Relaxed structures from a DFT study of Cd at the (10-11)[1-210] symmetric tilt grain boundary in hcp Ti

They can include metastable forms and reference structures, such as a clean host or a free molecule. Learned potentials proposed many of the starting structures, and made any amorphous part.

A periodic cell (CdTi95), relaxed in r2SCAN:
96
Lattice="11.7429 0 0 -5.8714 10.1696 0 0 0 13.915" pbc="T T T"
Cd -0.002 1.695 1.158
Ti 2.953 1.733 1.158
Ti 5.868 1.687 1.159
Ti 8.785 1.734 1.158
Ti -1.514 4.235 1.159
Ti 1.509 4.235 1.159
Ti 4.404 4.239 1.158
Ti 7.333 4.239 1.158
Ti -2.932 6.783 1.158
Ti -0.003 6.755 1.158
Ti 2.927 6.783 1.158
Ti 5.869 6.776 1.159
Ti -4.43 9.286 1.158
Ti -1.492 9.334 1.158
Ti 1.488 9.334 1.158
Ti 4.425 9.285 1.158
Ti 1.487 0.835 3.508
Ti 10.253 0.835 3.507
Ti 4.402 0.852 3.484
Ti 7.338 0.852 3.484
Ti -0.001 3.413 3.508
Ti 2.954 3.401 3.511
Ti 5.87 3.395 3.479
Ti 8.787 3.401 3.511
Ti -1.473 5.929 3.484
Ti 1.471 5.929 3.484
Ti 4.407 5.929 3.479
Ti 7.334 5.929 3.479
Ti -2.941 8.472 3.484
Ti -0.001 8.474 3.459
Ti 2.939 8.471 3.484
Ti 5.87 8.453 3.511
Ti -0.003 1.694 5.744
Ti 2.932 1.69 5.807
Ti 5.869 1.7 5.799
Ti 8.806 1.69 5.807
Ti -1.466 4.239 5.808
Ti 1.461 4.238 5.808
Ti 4.406 4.24 5.805
Ti 7.332 4.24 5.804
Ti -2.943 6.777 5.799
Ti -0.003 6.786 5.79
Ti 2.937 6.777 5.799
Ti 5.869 6.774 5.805
Ti -4.402 9.325 5.807
Ti -1.465 9.319 5.79
Ti 1.46 9.319 5.79
Ti 4.398 9.325 5.807
Ti 4.402 0.84 8.116
Ti 7.338 0.84 8.116
Ti 1.452 0.855 8.116
Ti 10.288 0.856 8.115
Ti -0.001 3.373 8.116
Ti 2.941 3.393 8.116
Ti 5.87 3.386 8.116
Ti 8.8 3.393 8.116
Ti -1.463 5.936 8.116
Ti 1.46 5.936 8.116
Ti 4.399 5.934 8.116
Ti 7.341 5.933 8.116
Ti -2.93 8.477 8.116
Ti -0.001 8.474 8.116
Ti 2.928 8.477 8.116
Ti 5.87 8.468 8.116
Ti 2.932 1.69 10.424
Ti 5.869 1.699 10.432
Ti 8.805 1.69 10.424
Ti -1.466 4.238 10.424
Ti 1.461 4.238 10.424
Ti 4.406 4.24 10.427
Ti 7.332 4.24 10.427
Ti -2.943 6.777 10.432
Ti -0.002 6.786 10.442
Ti 2.937 6.777 10.432
Ti 5.869 6.774 10.427
Ti -4.403 9.325 10.424
Ti -1.465 9.319 10.441
Ti 1.46 9.319 10.442
Ti 4.398 9.325 10.424
Ti -0.003 1.695 10.487
Ti 1.486 0.835 12.723
Ti 10.253 0.835 12.724
Ti 4.403 0.852 12.748
Ti 7.337 0.852 12.748
Ti -0.002 3.414 12.724
Ti 2.953 3.401 12.72
Ti 8.787 3.401 12.72
Ti -1.473 5.929 12.748
Ti 1.472 5.929 12.748
Ti -2.941 8.472 12.748
Ti 2.939 8.472 12.747
Ti 5.87 8.453 12.72
Ti 5.87 3.394 12.753
Ti 4.408 5.929 12.753
Ti 7.333 5.929 12.753
Ti -0.001 8.474 12.773

A periodic cell (CdTi96), relaxed in r2SCAN:
97
Lattice="11.7429 0 0 -5.8714 10.1696 0 0 0 13.915" pbc="T T T"
Ti 0.34 1.418 1.12
Ti 3.274 1.417 1.12
Ti -1.111 3.928 1.149
Ti 1.806 3.936 1.114
Ti 4.724 3.931 1.147
Ti 7.679 3.951 1.123
Ti -2.613 6.497 1.14
Ti 0.334 6.501 1.142
Ti 3.28 6.5 1.14
Ti 6.223 6.496 1.139
Ti -4.065 9.038 1.113
Ti -1.137 9.022 1.122
Ti 1.805 9.016 1.075
Ti 4.749 9.023 1.122
Ti 6.211 1.385 1.151
Ti 9.145 1.384 1.154
Ti 7.679 0.524 3.438
Ti 1.808 0.555 3.439
Ti 4.722 0.557 3.439
Ti 10.637 0.557 3.439
Ti 0.351 3.095 3.439
Ti 3.265 3.094 3.438
Ti 6.223 3.096 3.438
Ti 9.136 3.096 3.44
Ti -1.131 5.647 3.439
Ti 1.808 5.625 3.439
Ti 4.747 5.647 3.439
Ti 7.679 5.626 3.439
Ti -2.604 8.187 3.438
Ti 0.345 8.201 3.439
Ti 3.269 8.201 3.438
Ti 6.219 8.187 3.438
Ti 6.212 1.383 5.725
Ti 9.146 1.385 5.725
Ti -1.109 3.93 5.731
Ti 4.725 3.928 5.729
Ti -2.609 6.496 5.739
Ti 0.336 6.501 5.737
Ti 3.281 6.501 5.736
Ti 6.227 6.497 5.737
Ti 0.34 1.418 5.758
Ti 3.275 1.418 5.758
Ti 1.808 3.936 5.764
Ti 7.678 3.951 5.755
Ti -4.065 9.037 5.765
Ti -1.137 9.023 5.755
Ti 1.808 9.017 5.802
Ti 4.751 9.023 5.755
Ti 7.681 0.625 7.991
Ti 10.642 0.571 8.05
Ti 6.2 3.087 8.01
Ti 9.162 3.09 8.011
Ti -1.17 5.616 7.958
Ti 4.796 5.612 7.953
Ti 1.81 5.684 8.004
Ti 0.33 8.167 8.04
Ti 3.283 8.166 8.041
Ti 1.808 0.57 8.062
Ti 4.718 0.571 8.05
Ti 0.337 3.121 8.105
Ti 3.281 3.122 8.105
Ti 7.682 5.635 8.051
Ti -2.592 8.179 8.092
Ti 6.207 8.178 8.094
Ti 0.373 1.401 10.397
Ti 3.239 1.402 10.396
Ti 6.089 1.534 10.397
Ti 9.265 1.533 10.397
Ti -1.26 3.931 10.398
Ti 4.873 3.931 10.395
Ti 7.678 3.873 10.397
Ti 1.807 4.058 10.397
Ti -0.132 6.211 10.405
Ti 3.746 6.211 10.387
Ti -2.686 6.462 10.398
Ti 6.299 6.462 10.395
Ti 1.807 7.078 10.396
Ti -1.12 9.044 10.396
Ti 4.728 9.045 10.396
Ti -4.066 9.068 10.396
Cd 1.803 9.546 10.396
Ti 1.808 0.571 12.73
Ti 4.716 0.57 12.743
Ti 10.642 0.572 12.744
Ti 0.334 3.123 12.686
Ti 3.281 3.122 12.687
Ti 7.677 5.636 12.741
Ti -2.593 8.178 12.7
Ti 6.206 8.179 12.7
Ti 7.68 0.624 12.802
Ti 6.198 3.09 12.782
Ti 9.159 3.089 12.782
Ti -1.178 5.614 12.839
Ti 4.787 5.617 12.835
Ti 1.807 5.685 12.789
Ti 0.33 8.167 12.75
Ti 3.284 8.167 12.752

A periodic cell (Ti96), relaxed in r2SCAN:
96
Lattice="11.7429 0 0 -5.8714 10.1696 0 0 0 13.915" pbc="T T T"
Ti 0.339 1.381 1.12
Ti 3.274 1.381 1.12
Ti 6.21 1.381 1.12
Ti 9.146 1.381 1.12
Ti -1.129 3.924 1.12
Ti 1.806 3.923 1.12
Ti 4.742 3.924 1.12
Ti 7.678 3.924 1.12
Ti -2.597 6.466 1.12
Ti 0.339 6.466 1.12
Ti 3.274 6.466 1.12
Ti 6.21 6.466 1.12
Ti -4.065 9.009 1.12
Ti -1.129 9.008 1.119
Ti 1.806 9.009 1.12
Ti 4.742 9.008 1.12
Ti 1.808 0.534 3.439
Ti 4.744 0.533 3.439
Ti 7.68 0.534 3.439
Ti 10.615 0.533 3.439
Ti 0.34 3.076 3.439
Ti 3.276 3.076 3.439
Ti 6.212 3.076 3.439
Ti 9.148 3.076 3.439
Ti -1.127 5.619 3.439
Ti 1.808 5.619 3.439
Ti 4.744 5.619 3.439
Ti 7.68 5.619 3.439
Ti -2.595 8.161 3.439
Ti 0.34 8.161 3.439
Ti 3.276 8.161 3.439
Ti 6.212 8.161 3.439
Ti 0.339 1.381 5.758
Ti 3.274 1.381 5.758
Ti 6.21 1.381 5.758
Ti 9.146 1.381 5.758
Ti -1.129 3.924 5.758
Ti 1.806 3.923 5.758
Ti 4.742 3.924 5.758
Ti 7.678 3.924 5.758
Ti -2.597 6.466 5.758
Ti 0.339 6.466 5.758
Ti 3.274 6.466 5.758
Ti 6.21 6.466 5.758
Ti -4.065 9.009 5.758
Ti -1.129 9.008 5.758
Ti 1.806 9.009 5.758
Ti 4.742 9.008 5.758
Ti 1.808 0.534 8.077
Ti 4.744 0.534 8.077
Ti 7.68 0.534 8.077
Ti 10.615 0.534 8.077
Ti 0.34 3.076 8.077
Ti 3.276 3.076 8.077
Ti 6.212 3.076 8.077
Ti 9.147 3.076 8.077
Ti -1.127 5.619 8.077
Ti 1.808 5.618 8.077
Ti 4.744 5.619 8.077
Ti 7.68 5.618 8.077
Ti -2.595 8.161 8.077
Ti 0.341 8.161 8.077
Ti 3.276 8.161 8.077
Ti 6.212 8.161 8.077
Ti 0.339 1.381 10.396
Ti 3.274 1.381 10.396
Ti 6.21 1.381 10.396
Ti 9.146 1.381 10.396
Ti -1.129 3.924 10.396
Ti 1.807 3.924 10.396
Ti 4.742 3.924 10.396
Ti 7.678 3.924 10.396
Ti -2.597 6.466 10.396
Ti 0.339 6.466 10.396
Ti 3.274 6.466 10.396
Ti 6.21 6.466 10.396
Ti -4.065 9.008 10.396
Ti -1.129 9.008 10.396
Ti 1.807 9.009 10.396
Ti 4.742 9.008 10.396
Ti 1.808 0.534 12.715
Ti 4.744 0.534 12.715
Ti 7.68 0.534 12.716
Ti 10.615 0.534 12.715
Ti 0.34 3.076 12.715
Ti 3.276 3.076 12.715
Ti 6.212 3.076 12.715
Ti 9.148 3.076 12.715
Ti -1.127 5.619 12.715
Ti 1.808 5.618 12.715
Ti 4.744 5.619 12.715
Ti 7.68 5.618 12.715
Ti -2.595 8.161 12.715
Ti 0.341 8.161 12.715
Ti 3.276 8.161 12.715
Ti 6.212 8.161 12.715

A periodic cell (CdTi119), relaxed in r2SCAN with the first 10 atoms held:
120
Lattice="7.3393 -5.2894 0 7.3393 5.2894 0 0 0 26.9414" pbc="T T T"
Ti 5.872 -2.324 0
Ti 8.807 -2.324 0
Ti 1.468 0.16 0
Ti 4.404 0.16 0
Ti 7.339 0.16 0
Ti 10.275 0.16 0
Ti 13.211 0.16 0
Ti 4.404 2.965 0
Ti 7.339 2.965 0
Ti 10.275 2.965 0
Ti 7.34 -3.844 2.103
Ti 2.935 1.445 2.105
Ti 5.872 1.445 2.105
Ti 8.807 1.445 2.105
Ti 11.744 1.445 2.105
Ti 4.403 -1.063 2.42
Ti 7.339 -1.063 2.42
Ti 10.275 -1.063 2.42
Ti 5.872 4.226 2.42
Ti 8.807 4.226 2.42
Ti 5.87 -2.635 4.332
Ti 8.809 -2.635 4.331
Ti 4.403 2.654 4.331
Ti 7.34 2.654 4.333
Ti 10.275 2.654 4.33
Ti 7.339 -5.105 4.656
Ti 2.935 0.182 4.661
Ti 5.871 0.182 4.661
Ti 8.807 0.182 4.662
Ti 11.743 0.182 4.661
Ti 4.405 -1.403 6.566
Ti 7.339 -1.411 6.563
Ti 10.274 -1.403 6.566
Ti 5.877 3.883 6.563
Ti 8.802 3.883 6.564
Ti 5.872 -3.871 6.899
Ti 8.805 -3.87 6.899
Ti 4.401 1.427 6.9
Ti 7.339 1.417 6.902
Ti 10.277 1.427 6.899
Ti 2.932 -0.168 8.799
Ti 5.861 -0.171 8.81
Ti 8.817 -0.171 8.809
Ti 11.746 -0.168 8.799
Ti 7.339 5.119 8.815
Ti 4.41 -2.632 9.134
Ti 7.338 -2.621 9.134
Ti 10.266 -2.632 9.134
Ti 5.868 2.647 9.128
Ti 8.809 2.647 9.128
Ti 5.876 -4.232 11.034
Ti 8.8 -4.232 11.035
Ti 7.338 1.034 11.043
Ti 4.387 1.076 11.037
Ti 10.29 1.076 11.038
Ti 2.925 -1.435 11.353
Ti 5.854 -1.399 11.38
Ti 8.822 -1.399 11.379
Ti 11.752 -1.435 11.353
Ti 7.338 3.842 11.375
Cd 7.338 -3.004 13.471
Ti 4.363 -2.892 13.471
Ti 10.313 -2.893 13.47
Ti 1.46 -0.232 13.471
Ti 13.218 -0.231 13.471
Ti 4.335 -0.1 13.471
Ti 7.338 -0.092 13.471
Ti 10.341 -0.1 13.471
Ti 5.86 2.316 13.469
Ti 8.817 2.316 13.469
Ti 2.924 -1.436 15.589
Ti 5.855 -1.4 15.562
Ti 8.822 -1.399 15.562
Ti 11.752 -1.437 15.588
Ti 7.338 3.841 15.565
Ti 5.877 -4.233 15.907
Ti 8.801 -4.233 15.906
Ti 7.339 1.034 15.898
Ti 4.387 1.075 15.904
Ti 10.29 1.075 15.904
Ti 4.41 -2.632 17.807
Ti 7.339 -2.622 17.808
Ti 10.267 -2.632 17.807
Ti 5.868 2.647 17.814
Ti 8.809 2.647 17.814
Ti 2.932 -0.168 18.143
Ti 5.862 -0.171 18.132
Ti 8.817 -0.171 18.132
Ti 11.746 -0.168 18.142
Ti 7.34 5.118 18.126
Ti 5.873 -3.871 20.042
Ti 8.805 -3.871 20.042
Ti 4.402 1.426 20.042
Ti 7.339 1.417 20.04
Ti 10.277 1.426 20.042
Ti 4.405 -1.404 20.375
Ti 7.34 -1.411 20.378
Ti 10.275 -1.404 20.375
Ti 5.877 3.882 20.378
Ti 8.803 3.883 20.378
Ti 7.339 -5.105 22.285
Ti 2.936 0.182 22.28
Ti 5.871 0.181 22.28
Ti 8.808 0.181 22.28
Ti 11.743 0.183 22.28
Ti 5.871 -2.636 22.61
Ti 8.809 -2.636 22.61
Ti 4.404 2.654 22.611
Ti 7.34 2.653 22.608
Ti 10.276 2.654 22.611
Ti 4.404 -1.063 24.522
Ti 7.34 -1.063 24.521
Ti 10.276 -1.063 24.522
Ti 5.872 4.226 24.522
Ti 8.807 4.226 24.521
Ti 7.34 -3.844 24.838
Ti 2.936 1.445 24.837
Ti 5.872 1.445 24.836
Ti 8.807 1.445 24.836
Ti 11.744 1.445 24.837

A periodic cell (CdTi119), relaxed in r2SCAN with the first 10 atoms held:
120
Lattice="7.3393 -5.2894 0 7.3393 5.2894 0 0 0 26.9414" pbc="T T T"
Ti 5.872 -2.324 0
Ti 8.807 -2.324 0
Ti 1.468 0.16 0
Ti 4.404 0.16 0
Ti 7.339 0.16 0
Ti 10.275 0.16 0
Ti 13.211 0.16 0
Ti 4.404 2.965 0
Ti 7.339 2.965 0
Ti 10.275 2.965 0
Ti 7.339 -3.844 2.104
Ti 2.937 1.446 2.104
Ti 5.871 1.444 2.103
Ti 8.807 1.446 2.104
Ti 11.744 1.444 2.102
Ti 4.402 -1.064 2.42
Ti 7.342 -1.063 2.421
Ti 10.273 -1.062 2.421
Ti 5.873 4.225 2.42
Ti 8.807 4.229 2.417
Ti 5.873 -2.632 4.328
Ti 8.807 -2.645 4.334
Ti 4.402 2.657 4.328
Ti 7.347 2.653 4.326
Ti 10.268 2.652 4.326
Ti 7.339 -5.107 4.661
Ti 2.936 0.182 4.66
Ti 5.868 0.188 4.663
Ti 8.807 0.171 4.655
Ti 11.745 0.188 4.663
Ti 4.403 -1.416 6.55
Ti 7.333 -1.407 6.561
Ti 10.282 -1.407 6.561
Ti 5.871 3.873 6.55
Ti 8.807 3.89 6.578
Ti 5.881 -3.878 6.891
Ti 8.807 -3.861 6.921
Ti 4.392 1.411 6.891
Ti 7.347 1.422 6.893
Ti 10.266 1.422 6.893
Ti 2.922 -0.193 8.802
Ti 5.857 -0.16 8.774
Ti 8.807 -0.188 8.774
Ti 11.756 -0.159 8.774
Ti 7.352 5.097 8.802
Ti 7.289 -2.656 9.126
Ti 10.324 -2.656 9.125
Ti 4.394 -2.641 9.129
Ti 5.879 2.648 9.129
Ti 8.806 2.574 9.167
Ti 1.467 1.008 11.038
Ti 4.419 1.015 11.019
Ti 13.194 1.014 11.019
Ti 7.315 1.06 11.053
Ti 10.298 1.061 11.053
Ti 5.861 -1.48 11.33
Ti 11.749 -1.48 11.33
Ti 2.931 -1.463 11.363
Cd 8.806 -1.479 11.391
Ti 7.34 3.826 11.362
Ti 1.466 -0.143 13.443
Ti 4.41 -2.96 13.479
Ti 4.423 -0.159 13.453
Ti 13.188 -0.159 13.453
Ti 7.344 -0.138 13.516
Ti 10.266 -0.138 13.516
Ti 5.861 2.329 13.479
Ti 8.805 2.315 13.475
Ti 7.339 -2.974 13.552
Ti 10.272 -2.975 13.553
Ti 2.943 -1.416 15.572
Ti 5.873 -1.424 15.586
Ti 8.805 -1.42 15.607
Ti 11.737 -1.424 15.586
Ti 7.327 3.873 15.573
Ti 5.859 -4.21 15.886
Ti 8.805 -4.216 15.902
Ti 4.412 1.08 15.886
Ti 7.34 1.089 15.908
Ti 10.271 1.089 15.907
Ti 4.406 -2.633 17.812
Ti 7.336 -2.642 17.811
Ti 10.275 -2.642 17.811
Ti 5.865 2.657 17.812
Ti 8.805 2.664 17.809
Ti 2.939 -0.165 18.135
Ti 5.872 -0.164 18.139
Ti 8.806 -0.161 18.148
Ti 11.739 -0.163 18.139
Ti 7.333 5.124 18.135
Ti 5.87 -3.866 20.045
Ti 8.806 -3.866 20.041
Ti 4.402 1.424 20.045
Ti 7.337 1.426 20.042
Ti 10.274 1.425 20.042
Ti 4.402 -1.403 20.38
Ti 7.337 -1.403 20.379
Ti 10.276 -1.403 20.379
Ti 5.87 3.887 20.38
Ti 8.806 3.887 20.378
Ti 7.339 -5.106 22.284
Ti 2.934 0.184 22.284
Ti 5.87 0.184 22.284
Ti 8.806 0.184 22.283
Ti 11.742 0.184 22.284
Ti 5.871 -2.634 22.612
Ti 8.807 -2.634 22.611
Ti 4.403 2.655 22.612
Ti 7.339 2.655 22.611
Ti 10.274 2.655 22.611
Ti 4.403 -1.062 24.523
Ti 7.339 -1.062 24.522
Ti 10.274 -1.062 24.522
Ti 5.871 4.228 24.522
Ti 8.806 4.227 24.523
Ti 7.339 -3.843 24.838
Ti 2.935 1.446 24.838
Ti 5.872 1.446 24.838
Ti 8.807 1.446 24.838
Ti 11.742 1.446 24.838

A periodic cell (CdTi119), relaxed in r2SCAN with the first 10 atoms held:
120
Lattice="7.3393 -5.2894 0 7.3393 5.2894 0 0 0 26.9414" pbc="T T T"
Ti 5.872 -2.324 0
Ti 8.807 -2.324 0
Ti 1.468 0.16 0
Ti 4.404 0.16 0
Ti 7.339 0.16 0
Ti 10.275 0.16 0
Ti 13.211 0.16 0
Ti 4.404 2.965 0
Ti 7.339 2.965 0
Ti 10.275 2.965 0
Ti 7.34 -3.846 2.104
Ti 2.935 1.446 2.103
Ti 5.872 1.444 2.105
Ti 8.807 1.444 2.105
Ti 11.744 1.446 2.103
Ti 4.402 -1.062 2.421
Ti 7.339 -1.064 2.417
Ti 10.276 -1.062 2.421
Ti 5.87 4.226 2.419
Ti 8.808 4.225 2.418
Ti 5.871 -2.634 4.33
Ti 8.807 -2.634 4.33
Ti 4.403 2.651 4.331
Ti 7.339 2.656 4.329
Ti 10.275 2.651 4.331
Ti 7.339 -5.104 4.659
Ti 2.933 0.18 4.655
Ti 5.876 0.183 4.661
Ti 8.803 0.183 4.661
Ti 11.745 0.18 4.655
Ti 4.402 -1.4 6.561
Ti 7.339 -1.414 6.57
Ti 10.276 -1.4 6.561
Ti 5.875 3.884 6.562
Ti 8.803 3.884 6.562
Ti 5.866 -3.868 6.897
Ti 8.812 -3.868 6.897
Ti 4.398 1.425 6.904
Ti 7.339 1.413 6.893
Ti 10.28 1.426 6.905
Ti 2.933 -0.177 8.804
Ti 5.869 -0.163 8.798
Ti 8.809 -0.163 8.798
Ti 11.745 -0.177 8.804
Ti 7.339 5.137 8.81
Ti 4.415 -2.646 9.118
Ti 10.263 -2.647 9.118
Ti 5.882 2.657 9.126
Ti 8.796 2.657 9.125
Ti 7.339 -2.63 9.154
Ti 5.879 -4.218 11.047
Ti 8.799 -4.218 11.047
Ti 4.384 1.083 11.017
Ti 7.339 1.077 11.019
Ti 10.294 1.083 11.017
Ti 5.809 -1.445 11.339
Ti 8.868 -1.445 11.339
Ti 2.93 -1.435 11.371
Ti 11.748 -1.434 11.372
Ti 7.339 3.804 11.371
Ti 4.389 -2.996 13.47
Ti 7.34 -2.979 13.47
Ti 10.288 -2.996 13.471
Ti 1.459 -0.158 13.471
Ti 4.423 -0.176 13.471
Cd 7.339 -0.189 13.471
Ti 10.255 -0.177 13.471
Ti 13.218 -0.158 13.471
Ti 5.86 2.365 13.471
Ti 8.818 2.365 13.471
Ti 2.93 -1.434 15.57
Ti 5.809 -1.445 15.602
Ti 8.869 -1.444 15.602
Ti 11.748 -1.434 15.57
Ti 7.339 3.804 15.57
Ti 5.879 -4.218 15.895
Ti 8.799 -4.218 15.894
Ti 4.384 1.083 15.924
Ti 7.339 1.077 15.922
Ti 10.294 1.084 15.924
Ti 4.415 -2.646 17.823
Ti 7.339 -2.63 17.787
Ti 10.264 -2.646 17.823
Ti 5.882 2.658 17.816
Ti 8.796 2.657 17.816
Ti 2.933 -0.177 18.137
Ti 5.869 -0.163 18.143
Ti 8.809 -0.163 18.143
Ti 11.745 -0.177 18.137
Ti 7.339 5.137 18.131
Ti 5.866 -3.868 20.045
Ti 8.812 -3.868 20.044
Ti 4.398 1.426 20.037
Ti 7.339 1.414 20.048
Ti 10.28 1.426 20.037
Ti 4.402 -1.4 20.38
Ti 7.339 -1.414 20.371
Ti 10.276 -1.4 20.381
Ti 5.875 3.884 20.379
Ti 8.803 3.884 20.379
Ti 7.339 -5.104 22.282
Ti 2.933 0.18 22.287
Ti 5.875 0.183 22.28
Ti 8.802 0.183 22.281
Ti 11.745 0.181 22.287
Ti 5.871 -2.634 22.611
Ti 8.807 -2.634 22.611
Ti 4.403 2.651 22.61
Ti 7.339 2.656 22.612
Ti 10.275 2.651 22.611
Ti 4.402 -1.062 24.521
Ti 7.339 -1.064 24.524
Ti 10.276 -1.062 24.52
Ti 5.87 4.225 24.523
Ti 8.808 4.226 24.523
Ti 7.339 -3.846 24.837
Ti 2.935 1.446 24.839
Ti 5.872 1.444 24.836
Ti 8.807 1.445 24.837
Ti 11.744 1.446 24.838

A periodic cell (CdTi119), relaxed in r2SCAN with the first 10 atoms held:
120
Lattice="7.3393 -5.2894 0 7.3393 5.2894 0 0 0 26.9414" pbc="T T T"
Ti 5.872 -2.324 0
Ti 8.807 -2.324 0
Ti 1.468 0.16 0
Ti 4.404 0.16 0
Ti 7.339 0.16 0
Ti 10.275 0.16 0
Ti 13.211 0.16 0
Ti 4.404 2.965 0
Ti 7.339 2.965 0
Ti 10.275 2.965 0
Ti 7.338 -3.837 2.102
Ti 2.939 1.453 2.102
Ti 5.872 1.45 2.104
Ti 8.808 1.454 2.105
Ti 11.744 1.45 2.104
Ti 1.47 -1.054 2.42
Ti 4.405 -1.058 2.417
Ti 7.343 -1.056 2.42
Ti 10.277 -1.055 2.421
Ti 5.875 4.231 2.417
Ti 5.878 -2.619 4.331
Ti 8.81 -2.628 4.323
Ti 4.402 2.671 4.331
Ti 7.343 2.665 4.335
Ti 10.277 2.665 4.334
Ti 7.339 -5.101 4.652
Ti 2.944 0.188 4.652
Ti 5.87 0.201 4.657
Ti 8.811 0.195 4.652
Ti 11.752 0.202 4.657
Ti 4.411 -1.399 6.568
Ti 7.335 -1.378 6.56
Ti 10.287 -1.377 6.56
Ti 5.871 3.89 6.568
Ti 8.811 3.898 6.564
Ti 5.886 -3.854 6.888
Ti 8.812 -3.824 6.88
Ti 4.398 1.436 6.887
Ti 7.349 1.436 6.904
Ti 10.274 1.436 6.903
Ti 2.926 -0.174 8.772
Ti 8.811 -0.205 8.835
Ti 5.853 -0.134 8.812
Ti 11.77 -0.134 8.812
Ti 7.358 5.116 8.772
Ti 4.41 -2.616 9.145
Ti 7.309 -2.587 9.106
Ti 10.316 -2.588 9.106
Ti 8.812 2.634 9.131
Ti 5.875 2.673 9.145
Cd 8.812 -4.191 11.02
Ti 5.869 -4.167 11.101
Ti 4.416 1.122 11.101
Ti 7.34 1.096 11.063
Ti 10.285 1.096 11.063
Ti 2.952 -1.429 11.387
Ti 5.846 -1.382 11.355
Ti 8.814 -1.369 11.372
Ti 11.78 -1.381 11.354
Ti 7.336 3.86 11.387
Ti 7.308 -2.981 13.424
Ti 10.317 -2.981 13.424
Ti 8.813 2.36 13.427
Ti 4.407 -2.955 13.459
Ti 1.474 -0.181 13.518
Ti 4.443 -0.181 13.504
Ti 7.348 -0.173 13.481
Ti 10.279 -0.173 13.481
Ti 13.183 -0.181 13.504
Ti 5.879 2.335 13.458
Ti 2.933 -1.459 15.588
Ti 5.887 -1.466 15.591
Ti 8.813 -1.461 15.558
Ti 11.739 -1.466 15.591
Ti 7.353 3.83 15.588
Ti 4.409 1.048 15.908
Ti 7.346 1.045 15.892
Ti 10.277 1.045 15.891
Ti 13.214 1.048 15.908
Ti 1.472 1.057 15.888
Ti 4.407 -2.658 17.812
Ti 7.343 -2.661 17.815
Ti 10.281 -2.661 17.815
Ti 5.876 2.631 17.812
Ti 8.812 2.62 17.815
Ti 2.935 -0.189 18.136
Ti 5.876 -0.187 18.139
Ti 8.811 -0.195 18.126
Ti 11.747 -0.187 18.138
Ti 7.348 5.1 18.137
Ti 5.877 -3.888 20.044
Ti 8.811 -3.888 20.045
Ti 4.406 1.401 20.044
Ti 7.346 1.401 20.045
Ti 10.277 1.4 20.045
Ti 4.406 -1.425 20.379
Ti 7.345 -1.424 20.378
Ti 10.277 -1.425 20.379
Ti 5.875 3.865 20.379
Ti 8.811 3.865 20.379
Ti 7.342 -5.121 22.284
Ti 2.94 0.169 22.284
Ti 5.875 0.169 22.282
Ti 8.811 0.168 22.286
Ti 11.746 0.169 22.282
Ti 5.874 -2.648 22.612
Ti 8.81 -2.649 22.613
Ti 4.406 2.642 22.612
Ti 7.342 2.641 22.613
Ti 10.277 2.641 22.612
Ti 4.406 -1.07 24.523
Ti 7.342 -1.07 24.523
Ti 10.278 -1.071 24.523
Ti 5.874 4.219 24.523
Ti 8.81 4.219 24.523
Ti 7.34 -3.851 24.839
Ti 2.936 1.438 24.839
Ti 5.872 1.438 24.837
Ti 8.808 1.438 24.839
Ti 11.743 1.438 24.838
